Relaxed structures from a DFT study of these cases:
- an O vacancy near the interface of monoclinic HfO2(001) on amorphous SiO2
- an O vacancy with added 2 H near the interface of monoclinic HfO2(001) on amorphous SiO2

They can include metastable forms and reference structures, such as a clean host or a free molecule. Learned potentials proposed many of the starting structures, and made any amorphous part.

A periodic cell (H2Hf50O177Si39, charge +1, net moment 1 μB), relaxed in r2SCAN:
268
Lattice="11.4649 0 0 0.1224 11.5557 0 0 0 26.6217" pbc="T T T"
O 10.682 1.704 0.09
O 0.577 4.089 0.075
O 2.861 8.686 0.076
O 7.901 8.798 0.13
O 1.188 6.76 0.212
O 6.261 4.003 0.286
O 0.566 9.322 0.537
O 9.674 5.284 0.558
O 7.432 0.321 0.655
O 5.431 6.996 0.809
Hf 5.724 11.356 0.877
Hf 3.503 6.807 0.971
Hf 9.979 9.001 0.971
Hf 0.927 2.258 1.234
Hf 7.838 4.473 1.262
Hf 9.213 0.778 1.382
Hf 4.764 3.288 1.5
Hf 0.16 5.587 1.599
Hf 2.368 10.075 1.6
Hf 6.86 7.908 1.707
O 1.294 0.325 1.783
O 8.404 2.686 1.804
O 3.632 4.919 1.761
O 10.648 7.352 2.006
O 5.987 9.701 1.958
O 5.513 1.48 2.335
O 10.181 10.69 2.381
O 7.788 6.149 2.481
O 0.975 3.818 2.583
O 3.323 8.384 2.57
O 3.975 10.996 2.627
O 10.86 1.745 2.729
O 8.646 8.667 2.733
O 6.352 4.028 2.834
O 1.736 6.312 2.804
O 10.36 5.118 3.243
O 8.187 0.553 3.269
O 3.644 2.914 3.317
O 1.278 9.745 3.297
O 5.931 7.577 3.536
Hf 0.233 0.035 3.67
Hf 7.21 2.287 3.708
Hf 9.536 6.977 3.734
Hf 2.626 4.653 3.752
Hf 4.883 9.342 3.76
Hf 4.007 1.06 4.034
Hf 8.701 10.301 4.109
Hf 10.905 3.354 4.162
Hf 6.357 5.684 4.224
Hf 1.808 7.934 4.165
O 1.985 0.795 4.388
O 8.9 3.034 4.512
O 4.358 5.414 4.484
O 6.689 10.031 4.474
O 11.269 7.556 4.573
O 5.907 1.314 5.014
O 10.583 10.565 5.041
O 1.354 3.637 5.124
O 8.265 5.936 5.137
O 3.69 8.251 5.168
O 11.198 1.469 5.335
O 4.391 10.737 5.305
O 6.646 3.779 5.395
O 2.092 6.082 5.417
O 8.991 8.395 5.384
O 3.639 2.01 5.921
O 1.396 8.968 5.935
O 8.31 11.306 5.928
O 10.537 4.378 5.967
O 5.994 6.576 6.089
Hf 1.632 1.736 6.308
Hf 6.311 10.961 6.307
Hf 8.52 4.057 6.375
Hf 3.963 6.356 6.405
Hf 10.883 8.616 6.367
Hf 9.937 0.418 6.725
Hf 5.354 2.749 6.732
Hf 0.801 5.059 6.819
Hf 7.741 7.35 6.817
Hf 3.14 9.655 6.761
O 2.163 11.438 7.034
O 9.007 2.237 7.138
O 4.388 4.523 7.137
O 6.745 9.124 7.104
O 11.348 6.855 7.246
O 10.911 10.274 7.644
O 6.244 1.045 7.654
O 1.687 3.341 7.723
O 8.612 5.648 7.786
O 4.038 7.953 7.777
O 4.807 10.521 7.92
O 0.132 1.286 7.952
O 7.049 3.624 8.004
O 2.478 5.913 8.049
O 9.383 8.19 8.044
O 8.856 0.079 8.522
O 2.04 9.296 8.514
O 4.318 2.433 8.552
O 11.187 4.703 8.634
O 6.707 7.038 8.702
Hf 7.94 1.871 8.921
Hf 1.115 11.109 8.891
Hf 3.352 4.204 8.998
Hf 5.694 8.805 8.959
Hf 10.257 6.512 9.097
Hf 4.729 0.594 9.297
Hf 0.189 2.886 9.393
Hf 9.405 9.83 9.374
Hf 7.129 5.204 9.462
Hf 2.521 7.552 9.479
O 2.732 0.254 9.665
O 7.417 9.537 9.732
O 9.665 2.431 9.878
O 5.121 4.892 9.866
O 0.558 7.093 9.934
O 11.287 10.128 10.206
O 6.617 0.837 10.255
O 2.054 3.172 10.312
O 8.998 5.374 10.416
O 4.46 7.731 10.404
O 7.36 3.288 10.546
O 5.157 10.229 10.516
O 0.486 0.988 10.551
O 2.858 5.599 10.65
O 9.717 7.914 10.737
O 4.341 1.607 11.079
O 2.136 8.832 11.119
O 8.991 10.953 11.143
O 11.28 3.856 11.274
Hf 2.337 1.203 11.544
O 6.741 6.102 11.529
Hf 9.24 3.615 11.614
Hf 7.082 10.455 11.618
Hf 4.732 5.911 11.653
Hf 0.137 8.24 11.731
Hf 6.154 2.188 11.808
Hf 10.775 11.534 11.843
Hf 3.884 9.458 11.916
Hf 1.576 4.588 12.056
Hf 8.433 7.018 12.402
O 7.546 8.75 12.377
O 3.045 11.132 12.354
O 5.026 3.846 12.492
O 1.486 6.866 12.582
O 11.018 9.828 12.71
O 9.66 1.654 12.806
O 7.234 0.661 12.886
O 2.559 2.881 12.856
O 4.029 7.702 13.018
O 0.721 0.65 13.148
O 7.627 3.067 13.06
O 9.379 4.926 13.108
O 5.477 10.5 13.095
O 10.504 7.063 13.193
O 3.31 5.385 13.287
O 4.794 1.586 13.616
Si 4.017 3.094 13.555
Si 2.735 6.877 13.611
Si 8.27 1.699 13.663
O 0.5 4.776 13.68
Si 10.608 5.574 13.967
Si 5.044 0.036 14.256
O 1.608 9.809 14.268
O 8.077 6.908 14.369
Si 0.845 11.28 14.469
O 10.791 11.026 15.034
O 3.903 3.525 15.06
O 2.302 7.392 15.084
O 3.937 11.018 15.093
O 8.217 1.676 15.284
O 6.156 0.239 15.395
Si 1.602 8.786 15.546
O 8.946 9.115 15.515
O 10.413 5.376 15.564
O 1.53 0.402 15.718
Si 8.226 7.664 15.771
O 11.511 8.639 15.945
Si 10.336 9.777 15.98
Si 6.9 1.386 16.242
Si 2.906 11.107 16.319
O 6 2.735 16.437
O 6.765 7.837 16.418
Si 4.608 3.582 16.5
O 2.435 9.586 16.696
O 4.787 5.153 16.806
O 9.049 6.924 16.987
Si 10.258 5.86 17.1
O 3.515 2.966 17.505
O 10.195 10.344 17.469
O 3.412 0.313 17.583
O 0.168 6.559 17.59
O 7.216 0.786 17.707
O 4.564 7.71 17.657
Si 6.073 8.324 17.777
O 6.309 9.913 17.827
Si 4.205 6.149 17.95
O 2.629 5.968 18.153
O 9.99 4.709 18.256
Si 3.054 1.693 18.367
O 1.476 1.709 18.682
Si 7.024 11.075 18.697
Si 1.208 6.343 18.801
Si 10.044 10.572 19.046
O 6.642 7.741 19.199
O 4.988 5.691 19.29
O 10.724 0.355 19.443
O 8.449 10.666 19.368
O 3.949 1.743 19.695
Si 10.691 4.375 19.716
O 0.647 5.155 19.745
O 1.34 7.683 19.676
Si 0.362 1.459 19.839
O 5.925 11.372 19.843
O 10.733 9.347 19.857
O 10.983 2.819 19.997
Si 6.146 6.481 20.081
O 7.398 5.518 20.368
O 1.791 10.117 20.411
Si 0.7 8.907 20.481
Si 4.805 0.78 20.654
O 9.786 4.85 20.984
O 1.174 0.991 21.188
O 5.835 1.717 21.469
O 5.471 6.857 21.525
Si 2.19 11.22 21.544
O 3.797 11.533 21.532
Si 8.318 5.034 21.601
O 5.148 4.211 21.916
O 0.461 8.51 22.044
O 7.686 3.622 22.174
Si 6.179 3.026 22.316
Si 5.005 5.7 22.554
O 8.283 6.182 22.78
O 1.748 10.554 22.97
O 3.519 5.851 23.112
Si 0.679 9.382 23.389
O 5.879 2.51 23.843
O 5.972 5.72 23.863
O 10.714 9.924 23.914
Si 7.329 6.548 24.057
O 6.951 8.092 24.346
O 9.794 0.78 24.387
O 11.312 2.899 24.441
O 1.63 4.787 24.355
O 3.379 1.406 24.534
O 8.153 10.327 24.506
Si 3.147 5.24 24.567
O 1.254 8.457 24.599
Si 4.588 2.441 24.778
O 10.623 5.393 24.773
Si 9.664 10.779 24.782
O 0.924 0.52 25.043
O 3.982 3.895 25.004
Si 11.053 1.468 25.112
Si 0.308 4.305 25.081
Si 7.162 9.358 25.349
O 8.091 6.003 25.399
O 3.454 6.273 25.714
Si 2.297 1.112 25.776
Si 9.663 6.181 25.791
O 5.849 10.173 25.833
H 3.585 10.625 25.768
O 10.131 7.692 26.001
O 5.257 1.848 26.244
Si 1.347 8.244 26.186
H 6.154 2.259 26.287
O 9.877 10.732 26.408
O 3.301 11.263 26.453

A periodic cell (H2Hf50O177Si39, charge +1, net moment 1 μB), relaxed in r2SCAN:
268
Lattice="11.4649 0 0 0.1224 11.5557 0 0 0 26.6217" pbc="T T T"
O 10.666 1.705 0.071
O 0.549 4.105 0.063
O 2.864 8.618 0.07
O 7.891 8.828 0.124
O 1.135 6.747 0.183
O 6.238 4.115 0.289
O 9.69 5.324 0.549
O 0.586 9.322 0.537
O 7.486 0.298 0.645
O 5.419 6.998 0.83
Hf 5.751 11.479 0.785
Hf 3.502 6.743 0.971
Hf 9.957 9.025 0.962
H 0.523 11.367 0.954
Hf 0.907 2.38 1.191
Hf 7.827 4.515 1.241
Hf 9.201 0.84 1.393
Hf 4.838 3.244 1.442
O 1.067 0.19 1.559
Hf 0.143 5.628 1.604
Hf 2.463 9.987 1.573
O 3.618 4.857 1.721
Hf 6.825 7.973 1.697
O 8.413 2.721 1.8
O 5.911 9.747 1.92
O 10.643 7.391 2.009
O 5.572 1.469 2.403
O 10.196 10.722 2.372
O 7.78 6.192 2.469
O 0.971 3.876 2.574
O 3.35 8.379 2.567
O 3.903 11.049 2.6
O 10.931 1.76 2.721
O 8.631 8.709 2.719
O 6.372 4.042 2.825
O 1.772 6.341 2.767
O 8.226 0.595 3.289
O 3.703 2.937 3.337
O 10.354 5.15 3.251
O 1.313 9.769 3.279
O 5.95 7.627 3.553
Hf 0.198 0.015 3.699
Hf 7.2 2.313 3.722
Hf 2.657 4.651 3.716
Hf 9.517 7.007 3.727
Hf 4.889 9.377 3.745
Hf 4.015 1.082 4.022
Hf 8.687 10.326 4.105
Hf 10.908 3.378 4.155
Hf 6.363 5.709 4.201
Hf 1.807 7.943 4.162
O 1.962 0.839 4.283
O 4.362 5.464 4.449
O 8.912 3.057 4.51
O 6.685 10.082 4.452
O 11.265 7.576 4.562
O 5.916 1.335 5.048
O 10.579 10.57 5.042
O 1.361 3.644 5.104
O 8.266 5.953 5.131
O 3.686 8.274 5.159
O 11.189 1.47 5.331
O 4.386 10.759 5.29
O 6.646 3.799 5.386
O 2.093 6.093 5.398
O 8.984 8.414 5.374
O 3.629 1.999 5.918
O 1.39 8.976 5.93
O 8.311 11.306 5.938
O 10.545 4.383 5.967
O 5.995 6.581 6.082
Hf 1.626 1.756 6.286
Hf 6.305 10.985 6.305
Hf 8.522 4.072 6.367
Hf 3.964 6.372 6.387
Hf 10.879 8.62 6.364
Hf 9.931 0.434 6.736
Hf 5.352 2.76 6.726
Hf 3.138 9.669 6.748
Hf 0.81 5.07 6.807
Hf 7.736 7.362 6.811
O 2.139 11.447 6.993
O 9 2.249 7.136
O 4.373 4.53 7.11
O 6.735 9.135 7.087
O 11.347 6.861 7.236
O 10.906 10.281 7.64
O 6.245 1.055 7.663
O 1.686 3.345 7.706
O 8.612 5.659 7.78
O 4.036 7.964 7.765
O 0.128 1.299 7.947
O 4.801 10.537 7.907
O 7.043 3.636 7.997
O 2.477 5.923 8.038
O 9.382 8.198 8.037
O 8.861 0.094 8.531
O 4.322 2.449 8.545
O 2.046 9.314 8.506
O 11.195 4.714 8.629
O 6.707 7.051 8.695
Hf 7.936 1.886 8.922
Hf 5.692 8.816 8.947
Hf 1.112 11.122 8.879
Hf 3.351 4.216 8.987
Hf 10.256 6.518 9.091
Hf 4.729 0.607 9.292
Hf 0.187 2.897 9.388
Hf 9.408 9.838 9.373
Hf 7.13 5.216 9.457
Hf 2.521 7.562 9.469
O 2.728 0.279 9.642
O 7.416 9.55 9.72
O 9.663 2.447 9.872
O 5.12 4.906 9.854
O 0.558 7.104 9.923
O 11.292 10.14 10.199
O 6.62 0.846 10.257
O 2.055 3.185 10.302
O 8.999 5.379 10.409
O 4.462 7.743 10.393
O 0.485 0.999 10.549
O 7.357 3.299 10.544
O 5.155 10.241 10.503
O 2.858 5.61 10.644
O 9.718 7.921 10.733
O 4.341 1.616 11.073
O 2.136 8.83 11.113
O 8.995 10.952 11.145
O 11.28 3.864 11.271
Hf 2.337 1.215 11.536
O 6.742 6.109 11.525
Hf 9.24 3.622 11.612
Hf 4.732 5.918 11.647
Hf 7.082 10.462 11.611
Hf 0.139 8.239 11.727
Hf 6.154 2.193 11.808
Hf 10.782 11.537 11.844
Hf 3.886 9.46 11.905
Hf 1.575 4.596 12.054
O 3.037 11.133 12.327
Hf 8.431 7.027 12.41
O 7.541 8.757 12.371
O 5.028 3.855 12.488
O 1.487 6.865 12.58
O 11.026 9.826 12.703
O 9.662 1.655 12.799
O 7.235 0.662 12.881
O 2.562 2.889 12.853
O 4.03 7.701 13.006
O 7.63 3.066 13.06
O 9.375 4.933 13.107
O 5.468 10.507 13.086
O 0.725 0.654 13.154
O 10.503 7.066 13.195
O 3.31 5.386 13.286
O 4.802 1.595 13.608
Si 4.02 3.104 13.555
Si 2.737 6.879 13.607
Si 8.273 1.696 13.659
O 0.497 4.778 13.677
Si 10.606 5.576 13.97
Si 5.044 0.043 14.25
O 1.614 9.817 14.27
O 8.075 6.922 14.375
Si 0.849 11.286 14.477
O 10.791 11.024 15.027
O 3.915 3.522 15.065
O 2.308 7.398 15.079
O 3.927 11.048 15.085
O 8.224 1.66 15.279
O 6.161 0.223 15.386
Si 1.612 8.793 15.546
O 8.95 9.116 15.537
O 10.411 5.37 15.567
O 1.524 0.4 15.739
Si 8.228 7.664 15.788
O 11.522 8.645 15.949
Si 10.343 9.781 15.987
Si 6.909 1.362 16.241
Si 2.913 11.115 16.329
O 6.015 2.715 16.434
O 6.769 7.825 16.445
Si 4.626 3.567 16.505
O 2.455 9.586 16.693
O 4.803 5.138 16.817
O 9.056 6.918 16.995
Si 10.261 5.851 17.108
O 3.543 2.948 17.517
O 10.218 10.36 17.471
O 3.434 0.303 17.597
O 0.175 6.548 17.59
O 7.223 0.749 17.699
O 4.574 7.675 17.701
Si 6.088 8.278 17.825
O 6.325 9.866 17.9
Si 4.204 6.112 17.972
O 2.625 5.932 18.157
O 9.991 4.705 18.27
Si 3.099 1.681 18.398
O 1.522 1.702 18.717
Si 7.046 11.059 18.723
Si 1.211 6.336 18.806
Si 10.072 10.575 19.051
O 6.658 7.649 19.228
O 4.966 5.628 19.314
O 8.481 10.666 19.381
O 10.757 0.353 19.454
O 4.01 1.741 19.716
Si 10.685 4.37 19.735
O 1.37 7.688 19.657
O 0.626 5.178 19.774
O 10.757 9.34 19.848
Si 0.392 1.457 19.858
O 5.972 11.387 19.877
O 11.012 2.817 19.998
Si 6.138 6.395 20.109
O 7.365 5.402 20.403
O 1.806 10.121 20.413
Si 0.725 8.904 20.472
Si 4.841 0.773 20.702
O 9.767 4.802 21.009
O 1.191 0.988 21.213
O 3.814 11.511 21.536
O 5.846 1.661 21.593
Si 8.301 4.967 21.645
O 5.465 6.778 21.551
Si 2.211 11.214 21.553
O 5.171 4.132 22.026
O 0.484 8.499 22.033
O 7.699 3.571 22.284
Si 6.196 2.953 22.47
Si 5.01 5.637 22.605
O 8.261 6.16 22.784
O 1.775 10.539 22.977
O 3.52 5.779 23.148
Si 0.693 9.377 23.374
O 5.965 5.718 23.919
O 10.73 9.937 23.881
O 5.914 2.444 23.999
Si 7.323 6.549 24.066
O 6.943 8.097 24.345
O 9.754 0.785 24.361
O 11.176 2.956 24.433
O 1.651 4.676 24.356
O 3.379 1.412 24.53
O 8.176 10.314 24.492
Si 3.162 5.152 24.602
O 1.252 8.455 24.593
O 10.666 5.478 24.762
Si 9.68 10.779 24.761
O 0.878 0.583 24.979
Si 4.629 2.374 24.963
Si 10.997 1.504 25.077
O 4.012 3.854 25.106
Si 0.284 4.324 25.058
Si 7.161 9.375 25.33
O 8.109 6.028 25.403
Si 2.264 1.135 25.731
O 3.41 6.231 25.724
H 3.482 10.623 25.697
Si 9.678 6.224 25.785
O 5.862 10.222 25.797
O 10.125 7.741 25.993
Si 1.334 8.227 26.174
O 9.933 10.736 26.385
O 3.151 11.211 26.401
O 5.007 1.79 26.467

A periodic cell (H2Hf50O177Si39, charge +1, net moment 1 μB), relaxed in r2SCAN:
268
Lattice="11.4649 0 0 0.1224 11.5557 0 0 0 26.6217" pbc="T T T"
O 10.704 1.808 0.068
O 2.864 8.578 0.052
O 7.952 8.856 0.132
O 3.373 11.308 0.112
O 1.099 6.73 0.191
O 6.164 4.183 0.293
O 0.589 9.309 0.514
O 7.42 0.332 0.603
O 9.79 5.21 0.557
O 5.468 7.015 0.741
Hf 5.624 11.449 0.661
Hf 3.57 6.777 0.954
Hf 9.963 9.035 0.959
H 0.48 11.314 0.973
Hf 7.785 4.534 1.206
Hf 0.919 2.278 1.258
Hf 9.119 0.842 1.354
Hf 4.802 3.236 1.447
Hf 2.512 10.006 1.521
O 1.015 0.146 1.584
O 3.57 4.884 1.711
Hf 0.116 5.702 1.673
Hf 6.815 8.02 1.688
O 8.376 2.737 1.768
O 5.841 9.761 1.877
O 10.624 7.421 2.045
O 5.501 1.464 2.391
O 7.783 6.199 2.434
O 10.15 10.716 2.364
O 0.917 3.891 2.499
O 3.354 8.356 2.546
O 10.909 1.738 2.746
O 8.601 8.712 2.725
O 6.35 4.049 2.815
O 1.724 6.351 2.819
O 3.855 10.99 2.764
O 8.181 0.597 3.252
O 3.624 2.927 3.306
O 10.343 5.18 3.301
O 1.302 9.765 3.269
O 5.922 7.614 3.51
Hf 7.159 2.311 3.702
Hf 2.622 4.659 3.716
Hf 0.297 11.539 3.707
Hf 9.473 7.024 3.759
Hf 4.855 9.384 3.761
Hf 3.989 1.078 4.03
Hf 10.864 3.37 4.148
Hf 8.656 10.34 4.093
Hf 6.332 5.712 4.19
Hf 1.779 7.974 4.159
O 1.921 0.853 4.286
O 4.333 5.45 4.446
O 6.661 10.072 4.448
O 8.872 3.052 4.5
O 11.234 7.593 4.574
O 5.89 1.341 5.043
O 10.545 10.558 5.044
O 1.317 3.646 5.074
O 8.23 5.953 5.128
O 3.656 8.282 5.158
O 11.154 1.466 5.343
O 4.382 10.759 5.343
O 6.612 3.803 5.382
O 2.071 6.087 5.415
O 8.949 8.414 5.384
O 3.598 2.017 5.914
O 1.365 8.985 5.942
O 8.285 11.326 5.918
O 10.512 4.365 5.976
O 5.963 6.599 6.062
Hf 1.593 1.757 6.282
Hf 6.285 10.983 6.315
Hf 8.489 4.066 6.366
Hf 3.932 6.373 6.39
Hf 10.853 8.623 6.373
Hf 9.903 0.435 6.737
Hf 5.324 2.762 6.725
Hf 0.778 5.072 6.802
Hf 7.703 7.361 6.817
Hf 3.118 9.675 6.759
O 2.119 11.455 7.001
O 8.968 2.247 7.136
O 4.357 4.538 7.116
O 6.719 9.141 7.098
O 11.319 6.859 7.238
O 10.882 10.287 7.646
O 6.216 1.057 7.663
O 1.66 3.351 7.696
O 8.584 5.657 7.778
O 4.013 7.965 7.767
O 4.782 10.533 7.932
O 0.102 1.302 7.953
O 7.016 3.636 7.997
O 2.451 5.926 8.044
O 9.358 8.198 8.044
O 8.825 0.09 8.528
O 4.295 2.45 8.546
O 2.025 9.32 8.517
O 11.173 4.717 8.633
O 6.677 7.047 8.691
Hf 7.911 1.886 8.924
Hf 1.09 11.127 8.886
Hf 3.328 4.221 8.988
Hf 5.669 8.819 8.958
Hf 10.235 6.519 9.094
Hf 4.706 0.61 9.299
Hf 0.166 2.9 9.388
Hf 9.386 9.839 9.378
Hf 7.107 5.215 9.457
Hf 2.5 7.565 9.472
O 2.706 0.279 9.652
O 7.396 9.541 9.732
O 9.641 2.448 9.869
O 5.098 4.906 9.855
O 0.536 7.109 9.925
O 11.271 10.142 10.204
O 6.598 0.846 10.259
O 2.035 3.185 10.303
O 8.978 5.38 10.411
O 4.44 7.744 10.397
O 7.336 3.3 10.545
O 5.138 10.241 10.515
O 0.465 1.002 10.555
O 2.838 5.611 10.645
O 9.699 7.921 10.74
O 4.322 1.618 11.08
O 2.118 8.834 11.12
O 8.977 10.954 11.148
O 11.262 3.864 11.273
Hf 2.318 1.218 11.544
O 6.723 6.113 11.523
Hf 9.222 3.622 11.611
Hf 4.714 5.92 11.646
Hf 7.066 10.459 11.618
Hf 0.122 8.24 11.733
Hf 6.137 2.193 11.811
Hf 10.765 11.536 11.849
Hf 3.865 9.464 11.914
Hf 1.559 4.595 12.055
O 3.024 11.14 12.338
Hf 8.418 7.026 12.407
O 7.528 8.756 12.382
O 5.015 3.857 12.485
O 1.472 6.866 12.582
O 11.01 9.828 12.711
O 9.648 1.658 12.798
O 7.22 0.663 12.885
O 2.55 2.892 12.862
O 4.016 7.704 13.01
O 7.615 3.067 13.06
O 9.362 4.93 13.107
O 5.458 10.51 13.088
O 0.713 0.656 13.157
O 10.492 7.063 13.195
O 3.296 5.388 13.283
O 4.787 1.6 13.62
Si 4.011 3.112 13.559
Si 2.723 6.879 13.608
Si 8.26 1.699 13.659
O 0.483 4.776 13.679
Si 10.591 5.573 13.971
Si 5.038 0.045 14.254
O 1.605 9.815 14.273
O 8.081 6.915 14.376
Si 0.847 11.288 14.48
O 10.792 11.032 15.04
O 3.931 3.556 15.064
O 2.296 7.394 15.082
O 3.927 11.032 15.084
O 8.219 1.661 15.279
O 6.154 0.227 15.393
Si 1.604 8.79 15.549
O 8.952 9.124 15.517
O 10.399 5.362 15.568
O 1.531 0.4 15.737
Si 8.242 7.67 15.779
O 11.516 8.647 15.958
Si 10.339 9.785 15.989
Si 6.908 1.364 16.244
Si 2.914 11.107 16.328
O 6.014 2.715 16.441
O 6.782 7.836 16.431
Si 4.63 3.572 16.509
O 2.45 9.581 16.696
O 4.829 5.133 16.854
O 9.084 6.942 16.992
Si 10.277 5.858 17.106
O 3.531 2.944 17.498
O 10.198 10.35 17.477
O 3.442 0.297 17.59
O 0.217 6.521 17.567
O 7.232 0.756 17.703
O 4.606 7.68 17.724
Si 6.118 8.289 17.816
O 6.332 9.879 17.898
Si 4.246 6.117 18.008
O 2.669 5.931 18.2
O 9.995 4.73 18.285
Si 3.093 1.677 18.38
O 1.516 1.685 18.695
Si 7.048 11.069 18.728
Si 1.235 6.334 18.804
Si 10.065 10.571 19.057
O 6.739 7.659 19.196
O 5.031 5.656 19.346
O 8.476 10.671 19.395
O 10.753 0.349 19.451
O 1.367 7.697 19.64
O 3.997 1.748 19.702
Si 10.708 4.372 19.735
Si 0.394 1.45 19.844
O 0.649 5.178 19.773
O 10.755 9.341 19.857
O 5.968 11.399 19.877
O 11.023 2.815 19.974
Si 6.231 6.423 20.102
O 7.451 5.426 20.409
O 1.808 10.124 20.41
Si 0.728 8.906 20.47
Si 4.83 0.787 20.691
O 9.823 4.781 21.041
O 1.193 0.993 21.203
O 3.811 11.524 21.531
O 5.825 1.704 21.561
O 5.605 6.843 21.553
Si 2.208 11.218 21.554
Si 8.353 4.949 21.662
O 5.211 4.199 22.02
O 0.503 8.486 22.028
O 7.717 3.557 22.269
Si 6.198 2.978 22.451
Si 5.102 5.712 22.59
O 8.335 6.102 22.842
O 1.756 10.549 22.972
O 3.608 5.95 23.094
Si 0.721 9.352 23.378
O 6.008 5.742 23.941
O 10.758 9.884 23.914
O 5.905 2.457 23.971
O 1.641 4.86 24.118
Si 7.397 6.512 24.114
O 9.923 0.779 24.36
O 11.457 2.834 24.379
O 7.099 8.075 24.36
Si 3.179 5.22 24.466
O 8.236 10.356 24.484
O 3.398 1.334 24.607
O 1.267 8.395 24.576
O 10.621 5.332 24.738
Si 0.369 4.305 24.845
Si 9.746 10.793 24.763
Si 4.606 2.38 24.92
O 3.924 3.843 24.889
Si 11.172 1.435 25.134
O 0.985 0.423 25.209
Si 7.246 9.384 25.316
O 8.133 5.939 25.474
O 3.341 6.132 25.742
O 5.924 10.184 25.748
Si 9.719 6.137 25.813
Si 2.423 0.997 25.923
O 10.139 7.658 26.013
Si 1.337 8.204 26.164
O 5.032 1.887 26.44
O 9.956 10.774 26.398
O 0.872 4.126 26.519
H 1.811 4.407 26.561
